Relaxed structures from a DFT study of interstitial H at the Σ3 (111)[1-10] symmetric tilt grain boundary in CsCl-type NiAl

They can include metastable forms and reference structures, such as a clean host or a free molecule. Learned potentials proposed many of the starting structures, and made any amorphous part.

A periodic cell (Al64HNi64), relaxed in r2SCAN with the first 20 atoms held:
129
Lattice="8.0999 0 0 4.05 7.0148 0 0 0 27.1272" pbc="T T T"
Al 1.012 0.585 0
Al 5.062 0.585 0
Al 3.037 4.092 0
Al 7.087 4.092 0
Ni 5.062 2.923 1.181
Ni 9.112 2.923 1.181
Ni 7.087 6.43 1.181
Ni 11.137 6.43 1.181
Al 3.037 1.754 1.759
Al 7.087 1.754 1.759
Al 5.062 5.261 1.759
Al 9.112 5.261 1.759
Al 3.037 1.754 25.368
Al 7.087 1.754 25.368
Al 5.062 5.261 25.368
Al 9.112 5.261 25.368
Ni 5.062 2.923 25.946
Ni 9.112 2.923 25.946
Ni 7.087 6.43 25.946
Ni 11.137 6.43 25.946
Ni 1.013 0.585 2.58
Ni 5.063 0.585 2.578
Ni 3.038 4.092 2.58
Ni 7.088 4.092 2.579
Al 5.066 2.925 3.52
Al 9.116 2.925 3.521
Al 7.091 6.433 3.52
Al 11.141 6.433 3.52
Ni 3.043 1.757 4.284
Ni 7.093 1.756 4.285
Ni 5.068 5.264 4.281
Ni 9.118 5.264 4.285
Al 1.019 0.589 5.107
Al 5.069 0.588 5.106
Al 3.043 4.095 5.108
Al 7.094 4.095 5.106
Ni 5.071 2.925 5.967
Ni 9.12 2.928 5.972
Ni 7.097 6.435 5.967
Ni 11.143 6.436 5.967
Al 3.044 1.759 6.77
Al 7.096 1.758 6.773
Al 5.069 5.266 6.762
Al 9.12 5.265 6.773
Ni 1.019 0.589 7.579
Ni 5.069 0.589 7.575
Ni 3.044 4.097 7.579
Ni 7.094 4.097 7.574
Al 5.072 2.926 8.439
Al 9.12 2.929 8.444
Al 7.098 6.436 8.439
Al 11.143 6.437 8.437
Ni 5.068 5.269 9.226
Ni 3.048 1.759 9.252
Ni 7.095 1.757 9.261
Ni 9.123 5.269 9.261
Al 1.025 0.593 10.029
Al 5.073 0.591 10.027
Al 3.048 4.096 10.029
Al 7.097 4.099 10.017
Ni 5.083 2.924 10.977
Ni 9.118 2.936 10.987
Ni 7.111 6.436 10.978
Ni 11.145 6.442 10.969
Al 5.066 5.276 11.717
Al 7.11 1.749 11.793
Al 3.048 1.765 11.759
Al 9.142 5.269 11.794
Ni 1.04 0.578 12.378
Ni 5.083 0.59 12.375
Ni 3.072 4.097 12.378
Ni 7.113 4.094 12.353
Al 5.015 2.861 13.564
Al 9.145 2.92 13.564
H 6.22 4.61 13.564
Al 11.173 6.425 13.563
Al 7.131 6.526 13.563
Ni 1.04 0.578 14.749
Ni 3.072 4.097 14.749
Ni 5.083 0.59 14.752
Ni 7.113 4.094 14.774
Al 7.11 1.749 15.334
Al 9.142 5.269 15.334
Al 3.048 1.765 15.368
Al 5.066 5.276 15.41
Ni 5.083 2.923 16.149
Ni 9.118 2.936 16.14
Ni 7.111 6.436 16.15
Ni 11.145 6.442 16.158
Al 1.025 0.592 17.098
Al 5.073 0.591 17.1
Al 3.048 4.096 17.098
Al 7.097 4.099 17.111
Ni 3.048 1.759 17.875
Ni 7.095 1.757 17.866
Ni 5.068 5.269 17.901
Ni 9.123 5.269 17.866
Al 5.072 2.926 18.688
Al 9.12 2.929 18.683
Al 7.098 6.436 18.688
Al 11.143 6.437 18.69
Ni 1.019 0.589 19.548
Ni 3.044 4.097 19.548
Ni 5.069 0.589 19.552
Ni 7.094 4.097 19.553
Al 3.044 1.759 20.357
Al 7.096 1.758 20.354
Al 5.069 5.266 20.365
Al 9.12 5.265 20.354
Ni 5.071 2.925 21.16
Ni 9.12 2.928 21.155
Ni 7.097 6.435 21.16
Ni 11.143 6.436 21.16
Al 1.019 0.589 22.02
Al 5.069 0.588 22.021
Al 3.043 4.095 22.02
Al 7.094 4.095 22.021
Ni 3.043 1.757 22.843
Ni 7.093 1.756 22.842
Ni 5.068 5.264 22.846
Ni 9.118 5.264 22.843
Al 5.066 2.925 23.607
Al 9.116 2.925 23.606
Al 7.091 6.433 23.607
Al 11.141 6.433 23.607
Ni 1.013 0.585 24.547
Ni 5.063 0.585 24.549
Ni 3.038 4.092 24.547
Ni 7.088 4.092 24.548

A periodic cell (Al64HNi64), relaxed in r2SCAN with the first 20 atoms held:
129
Lattice="8.0999 0 0 4.05 7.0148 0 0 0 27.1272" pbc="T T T"
Al 1.012 0.585 0
Al 5.062 0.585 0
Al 3.037 4.092 0
Al 7.087 4.092 0
Ni 5.062 2.923 1.181
Ni 9.112 2.923 1.181
Ni 7.087 6.43 1.181
Ni 11.137 6.43 1.181
Al 3.037 1.754 1.759
Al 7.087 1.754 1.759
Al 5.062 5.261 1.759
Al 9.112 5.261 1.759
Al 3.037 1.754 25.368
Al 7.087 1.754 25.368
Al 5.062 5.261 25.368
Al 9.112 5.261 25.368
Ni 5.062 2.923 25.946
Ni 9.112 2.923 25.946
Ni 7.087 6.43 25.946
Ni 11.137 6.43 25.946
Ni 1.014 0.587 2.579
Ni 5.064 0.587 2.58
Ni 3.039 4.094 2.579
Ni 7.089 4.095 2.58
Al 5.069 2.932 3.521
Al 9.12 2.932 3.52
Al 7.095 6.439 3.521
Al 11.144 6.439 3.52
Ni 3.047 1.765 4.283
Ni 7.097 1.766 4.285
Ni 5.073 5.273 4.286
Ni 9.123 5.274 4.287
Al 1.025 0.599 5.105
Al 5.074 0.6 5.109
Al 3.05 4.106 5.108
Al 7.1 4.107 5.108
Ni 5.081 2.945 5.972
Ni 9.129 2.942 5.968
Ni 7.102 6.449 5.972
Ni 11.153 6.448 5.966
Al 3.055 1.775 6.769
Al 7.103 1.773 6.77
Al 5.078 5.282 6.778
Al 9.129 5.282 6.773
Ni 1.03 0.607 7.57
Ni 5.078 0.607 7.582
Ni 3.054 4.114 7.581
Ni 7.105 4.114 7.577
Al 9.132 2.948 8.439
Al 5.084 2.951 8.441
Al 7.105 6.453 8.441
Al 11.156 6.454 8.437
Ni 3.067 1.783 9.25
Ni 7.112 1.778 9.252
Ni 5.079 5.291 9.277
Ni 9.124 5.284 9.252
Al 1.05 0.62 10.011
Al 5.081 0.61 10.032
Al 3.053 4.117 10.032
Al 7.111 4.124 10.03
Ni 9.141 2.947 10.976
Ni 5.076 2.956 10.969
Ni 11.151 6.445 10.964
Ni 7.104 6.459 10.977
Al 7.088 1.856 11.74
Al 3.087 1.794 11.782
Al 5.101 5.265 11.802
Al 9.129 5.284 11.79
H 7.731 0.199 12.229
Ni 1.114 0.634 12.379
Ni 5.086 0.614 12.382
Ni 3.062 4.125 12.384
Ni 7.118 4.128 12.389
Al 5.074 2.92 13.569
Al 9.128 2.931 13.568
Al 7.105 6.433 13.572
Al 11.049 6.326 13.688
Ni 0.999 0.554 14.756
Ni 5.064 0.555 14.752
Ni 3.033 4.059 14.763
Ni 7.085 4.072 14.752
Al 3.033 1.726 15.329
Al 7.085 1.734 15.328
Al 5.064 5.24 15.337
Al 9.096 5.231 15.372
Ni 5.059 2.902 16.151
Ni 9.111 2.897 16.154
Ni 7.085 6.415 16.157
Ni 11.136 6.412 16.187
Al 1.011 0.568 17.099
Al 5.056 0.57 17.1
Al 3.034 4.071 17.104
Al 7.083 4.074 17.097
Ni 3.033 1.737 17.864
Ni 7.084 1.737 17.859
Ni 5.058 5.246 17.866
Ni 9.11 5.247 17.878
Al 5.06 2.908 18.685
Al 9.108 2.907 18.686
Al 7.083 6.416 18.688
Al 11.135 6.417 18.697
Ni 1.011 0.573 19.549
Ni 5.058 0.572 19.549
Ni 7.084 4.079 19.546
Ni 3.033 4.078 19.55
Al 3.035 1.743 20.354
Al 7.085 1.743 20.352
Al 5.061 5.25 20.353
Al 9.11 5.25 20.358
Ni 5.062 2.913 21.156
Ni 9.112 2.912 21.158
Ni 7.086 6.421 21.159
Ni 11.137 6.421 21.162
Al 1.012 0.577 22.019
Al 5.062 0.577 22.019
Al 3.037 4.084 22.019
Al 7.086 4.084 22.018
Ni 3.037 1.748 22.842
Ni 7.087 1.748 22.841
Ni 5.062 5.255 22.841
Ni 9.112 5.255 22.843
Al 5.062 2.919 23.606
Al 9.112 2.918 23.606
Al 7.087 6.426 23.607
Al 11.137 6.426 23.607
Ni 1.012 0.583 24.548
Ni 5.061 0.583 24.548
Ni 3.036 4.09 24.547
Ni 7.087 4.09 24.547

A periodic cell (Al64HNi64), relaxed in r2SCAN with the first 20 atoms held:
129
Lattice="8.0999 0 0 4.05 7.0148 0 0 0 27.1272" pbc="T T T"
Al 1.012 0.585 0
Al 5.062 0.585 0
Al 3.037 4.092 0
Al 7.087 4.092 0
Ni 5.062 2.923 1.181
Ni 9.112 2.923 1.181
Ni 7.087 6.43 1.181
Ni 11.137 6.43 1.181
Al 3.037 1.754 1.759
Al 7.087 1.754 1.759
Al 5.062 5.261 1.759
Al 9.112 5.261 1.759
Al 3.037 1.754 25.368
Al 7.087 1.754 25.368
Al 5.062 5.261 25.368
Al 9.112 5.261 25.368
Ni 5.062 2.923 25.946
Ni 9.112 2.923 25.946
Ni 7.087 6.43 25.946
Ni 11.137 6.43 25.946
Ni 1.011 0.586 2.582
Ni 5.064 0.586 2.582
Ni 3.038 4.093 2.58
Ni 7.088 4.095 2.576
Al 5.067 2.926 3.521
Al 9.115 2.926 3.521
Al 7.091 6.432 3.518
Al 11.141 6.432 3.525
Ni 3.042 1.756 4.278
Ni 7.093 1.757 4.281
Ni 5.069 5.265 4.289
Ni 9.116 5.265 4.289
Al 1.014 0.589 5.113
Al 5.073 0.589 5.113
Al 3.043 4.096 5.108
Al 7.093 4.095 5.107
Ni 5.077 2.932 5.97
Ni 9.114 2.932 5.97
Ni 7.095 6.432 5.958
Ni 11.145 6.423 5.987
Al 3.044 1.761 6.743
Al 7.095 1.754 6.775
Al 5.069 5.27 6.78
Al 9.12 5.27 6.78
Ni 1.025 0.592 7.596
Ni 5.064 0.593 7.596
Ni 3.044 4.103 7.581
Ni 7.094 4.096 7.58
Al 5.086 2.947 8.444
Al 9.104 2.947 8.444
Al 7.096 6.419 8.418
Al 11.145 6.436 8.451
Ni 3.045 1.856 9.161
Ni 7.095 1.77 9.265
Ni 5.078 5.284 9.28
Ni 9.114 5.283 9.281
Al 0.995 0.599 10.046
Al 5.1 0.598 10.047
Al 3.048 4.112 10.05
Al 7.097 4.09 10.048
H 3.046 0.578 10.087
Ni 5.071 2.917 10.99
Ni 9.13 2.918 10.99
Ni 11.151 6.426 10.995
Ni 7.102 6.35 11.085
Al 7.101 1.75 11.812
Al 5.064 5.248 11.827
Al 9.139 5.248 11.828
Al 3.051 1.762 11.851
Ni 1.024 0.581 12.392
Ni 5.079 0.582 12.392
Ni 3.052 4.087 12.397
Ni 7.102 4.07 12.402
Al 5.081 2.91 13.579
Al 9.118 2.91 13.579
Al 7.099 6.422 13.597
Al 11.149 6.428 13.579
Ni 1.026 0.575 14.76
Ni 5.076 0.575 14.76
Ni 3.051 4.084 14.758
Ni 7.101 4.084 14.761
Al 3.051 1.748 15.331
Al 7.101 1.744 15.334
Al 5.074 5.253 15.334
Al 9.127 5.253 15.334
Ni 5.075 2.915 16.159
Ni 9.124 2.915 16.159
Ni 7.1 6.423 16.161
Ni 11.15 6.421 16.161
Al 1.022 0.578 17.1
Al 5.072 0.578 17.1
Al 3.047 4.084 17.099
Al 7.097 4.085 17.1
Ni 3.046 1.747 17.863
Ni 7.096 1.747 17.863
Ni 5.071 5.255 17.863
Ni 9.12 5.255 17.862
Al 5.07 2.917 18.687
Al 9.12 2.917 18.687
Al 7.095 6.424 18.688
Al 11.145 6.424 18.687
Ni 1.019 0.579 19.547
Ni 5.069 0.579 19.547
Ni 3.044 4.087 19.548
Ni 7.094 4.087 19.548
Al 3.044 1.75 20.352
Al 7.094 1.75 20.352
Al 5.069 5.257 20.352
Al 9.119 5.257 20.352
Ni 5.069 2.92 21.158
Ni 9.12 2.919 21.158
Ni 7.095 6.427 21.158
Ni 11.144 6.427 21.157
Al 1.018 0.582 22.018
Al 5.068 0.582 22.018
Al 3.043 4.089 22.018
Al 7.093 4.089 22.018
Ni 3.042 1.752 22.841
Ni 7.092 1.752 22.84
Ni 5.067 5.259 22.841
Ni 9.117 5.259 22.841
Al 5.066 2.921 23.606
Al 9.116 2.921 23.606
Al 7.091 6.429 23.606
Al 11.141 6.429 23.606
Ni 1.013 0.584 24.547
Ni 5.063 0.584 24.547
Ni 3.038 4.092 24.546
Ni 7.088 4.091 24.547

A periodic cell (Al64HNi64), relaxed in r2SCAN with the first 20 atoms held:
129
Lattice="8.0999 0 0 4.05 7.0148 0 0 0 27.1272" pbc="T T T"
Al 1.012 0.585 0
Al 5.062 0.585 0
Al 3.037 4.092 0
Al 7.087 4.092 0
Ni 5.062 2.923 1.181
Ni 9.112 2.923 1.181
Ni 7.087 6.43 1.181
Ni 11.137 6.43 1.181
Al 3.037 1.754 1.759
Al 7.087 1.754 1.759
Al 5.062 5.261 1.759
Al 9.112 5.261 1.759
Al 3.037 1.754 25.368
Al 7.087 1.754 25.368
Al 5.062 5.261 25.368
Al 9.112 5.261 25.368
Ni 5.062 2.923 25.946
Ni 9.112 2.923 25.946
Ni 7.087 6.43 25.946
Ni 11.137 6.43 25.946
Ni 1.011 0.585 2.578
Ni 5.06 0.585 2.579
Ni 3.035 4.092 2.58
Ni 7.085 4.092 2.58
Al 5.058 2.925 3.521
Al 9.108 2.926 3.521
Al 7.084 6.433 3.52
Al 11.133 6.432 3.52
Ni 3.032 1.758 4.286
Ni 7.082 1.756 4.282
Ni 5.057 5.264 4.284
Ni 9.106 5.265 4.287
Al 1.005 0.589 5.105
Al 5.055 0.59 5.108
Al 3.03 4.096 5.108
Al 7.08 4.095 5.109
Ni 5.049 2.929 5.972
Ni 9.105 2.927 5.972
Ni 7.08 6.436 5.967
Ni 11.128 6.436 5.968
Al 3.026 1.758 6.778
Al 7.074 1.76 6.769
Al 5.052 5.266 6.769
Al 9.101 5.266 6.773
Ni 0.997 0.59 7.57
Ni 5.049 0.589 7.58
Ni 3.024 4.097 7.578
Ni 7.074 4.095 7.582
Al 5.043 2.928 8.441
Al 9.1 2.927 8.441
Al 7.074 6.436 8.436
Al 11.122 6.435 8.439
Ni 7.065 1.765 9.248
Ni 3.02 1.754 9.278
Ni 5.046 5.271 9.252
Ni 9.103 5.261 9.253
Al 0.983 0.6 10.011
Al 5.054 0.586 10.032
Al 3.019 4.097 10.031
Al 7.076 4.095 10.031
Ni 5.053 2.919 10.969
Ni 9.106 2.924 10.978
Ni 7.096 6.432 10.962
Ni 11.128 6.444 10.977
Al 5.001 5.212 11.739
Al 3.042 1.785 11.803
Al 7.055 1.777 11.781
Al 9.112 5.265 11.791
H 6.116 6.595 12.226
Ni 0.947 0.647 12.379
Ni 5.05 0.59 12.384
Ni 3.019 4.101 12.39
Ni 7.078 4.098 12.382
Al 5.084 2.935 13.569
Al 9.125 2.938 13.572
Al 11.146 6.44 13.568
Al 7.245 6.41 13.688
Ni 1.074 0.59 14.757
Ni 5.119 0.599 14.763
Ni 3.083 4.102 14.753
Ni 7.139 4.11 14.752
Al 3.081 1.768 15.338
Al 7.139 1.765 15.328
Al 5.107 5.271 15.328
Al 9.172 5.264 15.371
Ni 5.108 2.932 16.151
Ni 9.152 2.931 16.156
Ni 7.13 6.44 16.188
Ni 11.185 6.444 16.153
Al 1.047 0.593 17.099
Al 5.102 0.594 17.104
Al 3.075 4.098 17.098
Al 7.122 4.096 17.1
Ni 3.07 1.758 17.866
Ni 7.121 1.76 17.863
Ni 5.096 5.267 17.86
Ni 9.142 5.267 17.877
Al 5.092 2.929 18.685
Al 9.143 2.928 18.688
Al 7.116 6.436 18.698
Al 11.168 6.435 18.686
Ni 1.036 0.59 19.55
Ni 3.063 4.096 19.546
Ni 7.113 4.095 19.55
Ni 5.09 0.589 19.55
Al 3.062 1.759 20.354
Al 7.112 1.759 20.353
Al 5.087 5.266 20.352
Al 9.137 5.265 20.358
Ni 5.087 2.928 21.156
Ni 9.135 2.927 21.159
Ni 7.11 6.435 21.162
Ni 11.161 6.436 21.157
Al 1.03 0.589 22.02
Al 5.081 0.589 22.02
Al 3.056 4.096 22.018
Al 7.106 4.096 22.02
Ni 3.053 1.757 22.842
Ni 7.103 1.758 22.842
Ni 5.077 5.265 22.841
Ni 9.128 5.264 22.843
Al 5.073 2.926 23.606
Al 9.123 2.925 23.607
Al 7.098 6.433 23.608
Al 11.148 6.433 23.606
Ni 1.015 0.585 24.548
Ni 5.065 0.585 24.548
Ni 3.04 4.093 24.546
Ni 7.09 4.092 24.548

A slab (Al64HNi64), relaxed in r2SCAN with the first 20 atoms held:
129
Lattice="8.0999 0 0 4.05 7.0148 0 0 0 38.69" pbc="T T F"
Al 3.035 1.76 18.097
Al 7.085 1.76 18.097
Al 5.06 5.267 18.097
Al 9.11 5.267 18.097
Ni 5.06 2.929 18.69
Ni 9.11 2.929 18.69
Ni 7.085 6.436 18.69
Ni 11.135 6.436 18.69
Al 1.01 0.59 19.867
Al 5.06 0.59 19.867
Al 3.035 4.098 19.867
Al 7.085 4.098 19.867
Ni 5.06 2.929 21.057
Ni 9.11 2.929 21.057
Ni 7.085 6.436 21.057
Ni 11.135 6.436 21.057
Al 3.035 1.76 21.625
Al 7.085 1.76 21.625
Al 5.06 5.267 21.625
Al 9.11 5.267 21.625
H 7.086 4.772 5.834
Al 4.985 2.869 6.523
Al 9.187 2.869 6.523
Al 11.136 6.425 6.529
Al 7.086 6.504 6.514
Ni 3.036 4.086 7.347
Ni 7.086 4.102 7.252
Ni 1.012 0.572 7.363
Ni 5.06 0.572 7.363
Al 7.086 1.757 8.026
Al 3.036 1.746 8.117
Al 5.052 5.26 8.071
Al 9.12 5.26 8.071
Ni 5.078 2.926 8.928
Ni 9.094 2.925 8.928
Ni 7.086 6.415 8.936
Ni 11.136 6.436 8.961
Al 1.013 0.587 9.784
Al 5.059 0.587 9.784
Al 3.036 4.083 9.776
Al 7.086 4.091 9.755
Ni 3.036 1.742 10.639
Ni 7.086 1.757 10.588
Ni 5.06 5.258 10.598
Ni 9.111 5.258 10.598
Al 5.063 2.922 11.412
Al 9.108 2.922 11.412
Al 7.086 6.424 11.416
Al 11.136 6.431 11.421
Ni 1.011 0.589 12.272
Ni 5.06 0.589 12.272
Ni 3.036 4.092 12.262
Ni 7.086 4.094 12.263
Al 3.036 1.756 13.097
Al 7.086 1.758 13.081
Al 5.06 5.262 13.084
Al 9.111 5.262 13.084
Ni 5.061 2.925 13.884
Ni 9.109 2.925 13.883
Ni 7.086 6.43 13.883
Ni 11.135 6.436 13.879
Al 3.035 4.096 14.748
Al 7.085 4.095 14.748
Al 1.01 0.587 14.751
Al 5.061 0.587 14.751
Ni 3.035 1.757 15.575
Ni 7.085 1.757 15.569
Ni 5.061 5.262 15.569
Ni 9.11 5.262 15.569
Al 5.061 2.927 16.34
Al 9.109 2.927 16.34
Al 7.085 6.432 16.341
Al 11.135 6.434 16.34
Ni 1.01 0.59 17.28
Ni 5.06 0.59 17.28
Ni 3.035 4.097 17.28
Ni 7.085 4.097 17.281
Ni 1.01 0.59 22.462
Ni 5.06 0.59 22.462
Ni 3.035 4.097 22.462
Ni 7.085 4.097 22.462
Al 5.06 2.926 23.398
Al 9.11 2.926 23.398
Al 7.085 6.433 23.398
Al 11.135 6.433 23.397
Ni 3.035 1.756 24.157
Ni 7.085 1.756 24.157
Ni 5.06 5.263 24.157
Ni 9.11 5.263 24.157
Al 1.01 0.586 24.991
Al 5.059 0.586 24.991
Al 3.034 4.094 24.991
Al 7.084 4.094 24.992
Ni 5.059 2.925 25.846
Ni 9.109 2.925 25.846
Ni 7.084 6.432 25.846
Ni 11.134 6.432 25.846
Al 3.034 1.754 26.654
Al 7.084 1.755 26.654
Al 5.059 5.262 26.654
Al 9.109 5.262 26.654
Ni 1.009 0.585 27.468
Ni 5.059 0.585 27.468
Ni 3.034 4.092 27.468
Ni 7.084 4.092 27.468
Al 5.059 2.924 28.331
Al 9.109 2.924 28.331
Al 7.084 6.431 28.331
Al 11.134 6.431 28.331
Ni 3.034 1.754 29.137
Ni 7.084 1.754 29.137
Ni 5.059 5.261 29.137
Ni 9.109 5.261 29.137
Al 1.009 0.585 29.917
Al 5.059 0.585 29.917
Al 3.034 4.093 29.917
Al 7.084 4.093 29.917
Ni 5.059 2.922 30.859
Ni 9.109 2.923 30.859
Ni 7.084 6.43 30.859
Ni 11.134 6.43 30.859
Al 3.034 1.753 31.674
Al 7.084 1.753 31.674
Al 5.059 5.261 31.674
Al 9.109 5.261 31.674
Ni 1.009 0.584 32.184
Ni 5.059 0.584 32.184
Ni 3.034 4.092 32.184
Ni 7.084 4.092 32.184

A slab (Al64HNi64), relaxed in r2SCAN with the first 20 atoms held:
129
Lattice="8.0999 0 0 4.05 7.0148 0 0 0 38.69" pbc="T T F"
Al 3.035 1.76 18.097
Al 7.085 1.76 18.097
Al 5.06 5.267 18.097
Al 9.11 5.267 18.097
Ni 5.06 2.929 18.69
Ni 9.11 2.929 18.69
Ni 7.085 6.436 18.69
Ni 11.135 6.436 18.69
Al 1.01 0.59 19.867
Al 5.06 0.59 19.867
Al 3.035 4.098 19.867
Al 7.085 4.098 19.867
Ni 5.06 2.929 21.057
Ni 9.11 2.929 21.057
Ni 7.085 6.436 21.057
Ni 11.135 6.436 21.057
Al 3.035 1.76 21.625
Al 7.085 1.76 21.625
Al 5.06 5.267 21.625
Al 9.11 5.267 21.625
Al 5.062 2.925 6.523
Al 9.112 2.925 6.523
Al 7.087 6.433 6.523
Al 11.137 6.433 6.523
Ni 1.012 0.584 7.367
Ni 5.062 0.584 7.367
Ni 3.037 4.091 7.367
Ni 7.087 4.091 7.367
Al 3.037 1.754 8.04
Al 7.087 1.754 8.04
Al 5.062 5.261 8.04
Al 9.112 5.261 8.04
Ni 5.062 2.922 8.956
Ni 9.112 2.922 8.956
Ni 7.087 6.429 8.956
Ni 11.136 6.429 8.956
Al 1.012 0.585 9.781
Al 5.061 0.585 9.781
Al 3.037 4.093 9.781
Al 7.087 4.093 9.781
Ni 3.037 1.755 10.591
Ni 7.086 1.755 10.591
Ni 5.062 5.263 10.591
Ni 9.111 5.263 10.591
Al 5.061 2.924 11.422
Al 9.111 2.924 11.422
Al 7.086 6.432 11.422
Al 11.136 6.432 11.422
Ni 1.011 0.589 12.27
Ni 5.061 0.589 12.27
Ni 3.036 4.096 12.27
Ni 7.086 4.096 12.27
Al 3.036 1.757 13.083
Al 7.086 1.757 13.083
Al 5.061 5.264 13.083
Al 9.111 5.264 13.083
Ni 5.061 2.925 13.886
Ni 9.111 2.925 13.886
Ni 7.086 6.433 13.886
Ni 11.136 6.432 13.886
Al 3.036 4.096 14.75
Al 1.01 0.588 14.75
Al 5.061 0.588 14.75
Al 7.085 4.096 14.75
Ni 3.035 1.757 15.568
Ni 7.085 1.757 15.569
Ni 5.06 5.265 15.568
Ni 9.11 5.265 15.568
Al 5.06 2.927 16.342
Al 9.11 2.927 16.342
Al 7.085 6.434 16.342
Al 11.135 6.434 16.342
Ni 1.01 0.59 17.282
Ni 5.06 0.59 17.283
Ni 3.035 4.098 17.282
Ni 7.085 4.098 17.282
Ni 1.009 0.59 22.462
Ni 5.06 0.59 22.459
Ni 3.034 4.098 22.462
Ni 7.085 4.097 22.459
Al 5.059 2.928 23.397
Al 9.109 2.927 23.396
Al 7.084 6.435 23.397
Al 11.133 6.435 23.4
Ni 3.033 1.758 24.157
Ni 7.084 1.76 24.155
Ni 5.057 5.266 24.156
Ni 9.107 5.264 24.155
Al 1.007 0.588 24.991
Al 5.06 0.588 24.99
Al 3.034 4.098 24.991
Al 7.082 4.097 24.991
Ni 5.059 2.93 25.843
Ni 9.107 2.928 25.842
Ni 7.082 6.433 25.843
Ni 11.136 6.434 25.856
Al 3.034 1.757 26.645
Al 7.083 1.758 26.65
Al 9.107 5.265 26.649
Al 5.059 5.265 26.664
Ni 1.006 0.59 27.468
Ni 5.065 0.584 27.468
Ni 3.031 4.096 27.468
Ni 7.084 4.095 27.468
Al 5.056 2.932 28.321
Al 9.102 2.931 28.329
Al 7.078 6.435 28.321
Al 11.14 6.431 28.34
Ni 3.022 1.764 29.109
Ni 7.079 1.758 29.132
Ni 9.105 5.269 29.13
Ni 5.062 5.263 29.184
Al 1.01 0.601 29.916
Al 5.062 0.586 29.909
Al 3.024 4.089 29.916
Al 7.074 4.102 29.925
Ni 5.046 2.914 30.813
Ni 7.087 6.451 30.813
Ni 9.057 2.955 30.867
Ni 11.16 6.418 30.881
Al 3.011 1.77 31.648
Al 7.065 1.747 31.662
Al 5.098 5.242 31.744
Al 9.108 5.285 31.661
Ni 0.99 0.602 32.176
Ni 5.034 0.602 32.174
Ni 3.012 4.105 32.176
Ni 7.113 4.079 32.248
H 6.044 4.693 33.184

A slab (Al64HNi64), relaxed in r2SCAN with the first 20 atoms held:
129
Lattice="8.0999 0 0 4.05 7.0148 0 0 0 38.69" pbc="T T F"
Al 3.035 1.76 18.097
Al 7.085 1.76 18.097
Al 5.06 5.267 18.097
Al 9.11 5.267 18.097
Ni 5.06 2.929 18.69
Ni 9.11 2.929 18.69
Ni 7.085 6.436 18.69
Ni 11.135 6.436 18.69
Al 1.01 0.59 19.867
Al 5.06 0.59 19.867
Al 3.035 4.098 19.867
Al 7.085 4.098 19.867
Ni 5.06 2.929 21.057
Ni 9.11 2.929 21.057
Ni 7.085 6.436 21.057
Ni 11.135 6.436 21.057
Al 3.035 1.76 21.625
Al 7.085 1.76 21.625
Al 5.06 5.267 21.625
Al 9.11 5.267 21.625
Al 5.055 2.921 6.524
Al 9.105 2.921 6.524
Al 7.08 6.428 6.524
Al 11.13 6.428 6.524
Ni 1.005 0.579 7.368
Ni 5.055 0.579 7.368
Ni 3.03 4.087 7.368
Ni 7.08 4.087 7.368
Al 3.03 1.749 8.041
Al 7.08 1.749 8.041
Al 5.055 5.256 8.041
Al 9.105 5.256 8.041
Ni 5.055 2.918 8.957
Ni 9.105 2.918 8.957
Ni 7.08 6.425 8.957
Ni 11.13 6.425 8.957
Al 1.005 0.581 9.782
Al 5.055 0.581 9.782
Al 3.03 4.089 9.782
Al 7.08 4.089 9.782
Ni 3.031 1.752 10.592
Ni 7.081 1.752 10.592
Ni 5.056 5.259 10.592
Ni 9.106 5.259 10.592
Al 5.056 2.921 11.423
Al 9.106 2.921 11.423
Al 7.081 6.428 11.423
Al 11.131 6.428 11.423
Ni 1.006 0.586 12.271
Ni 5.056 0.586 12.271
Ni 3.031 4.093 12.271
Ni 7.081 4.093 12.271
Al 3.032 1.754 13.083
Al 7.082 1.754 13.083
Al 5.057 5.262 13.083
Al 9.107 5.262 13.083
Ni 5.057 2.923 13.886
Ni 9.107 2.923 13.887
Ni 7.082 6.43 13.886
Ni 11.132 6.43 13.886
Al 1.008 0.586 14.751
Al 5.058 0.586 14.751
Al 3.033 4.094 14.75
Al 7.083 4.094 14.75
Ni 3.033 1.756 15.568
Ni 7.083 1.756 15.568
Ni 5.058 5.263 15.568
Ni 9.108 5.263 15.568
Al 5.059 2.926 16.342
Al 9.109 2.926 16.342
Al 7.083 6.433 16.342
Al 11.134 6.433 16.342
Ni 1.01 0.59 17.282
Ni 5.06 0.59 17.282
Ni 3.035 4.097 17.282
Ni 7.085 4.097 17.281
Ni 1.01 0.59 22.46
Ni 5.06 0.59 22.46
Ni 3.035 4.097 22.46
Ni 7.086 4.096 22.459
Al 5.06 2.928 23.398
Al 9.111 2.926 23.397
Al 7.085 6.433 23.398
Al 11.136 6.433 23.398
Ni 3.036 1.756 24.157
Ni 7.086 1.756 24.154
Ni 5.059 5.265 24.159
Ni 9.112 5.263 24.155
Al 1.011 0.587 24.992
Al 5.06 0.587 24.987
Al 3.036 4.094 24.992
Al 7.085 4.094 24.988
Ni 5.059 2.924 25.849
Ni 9.111 2.925 25.843
Ni 7.085 6.434 25.848
Ni 11.134 6.434 25.848
Al 3.035 1.755 26.657
Al 7.087 1.756 26.652
Al 5.059 5.263 26.654
Al 9.111 5.26 26.652
Ni 1.009 0.589 27.471
Ni 5.067 0.581 27.454
Ni 3.034 4.091 27.473
Ni 7.085 4.093 27.461
Al 5.061 2.921 28.334
Al 9.112 2.924 28.337
Al 7.088 6.435 28.331
Al 11.135 6.432 28.333
Ni 3.037 1.756 29.143
Ni 7.091 1.753 29.136
Ni 5.057 5.263 29.134
Ni 9.112 5.259 29.137
Al 1.014 0.589 29.918
Al 5.065 0.587 29.912
Al 3.037 4.087 29.918
Al 7.083 4.095 29.893
Ni 5.079 2.923 30.869
Ni 9.112 2.92 30.945
Ni 7.091 6.422 30.855
Ni 11.153 6.413 30.865
Al 9.123 5.315 31.642
Al 3.055 1.742 31.666
Al 7.072 1.712 31.656
Al 5.081 5.246 31.669
Ni 1.023 0.548 32.184
Ni 5.06 0.593 32.197
Ni 3.06 4.103 32.186
Ni 7.131 4.058 32.168
H 8.671 3.572 32.433
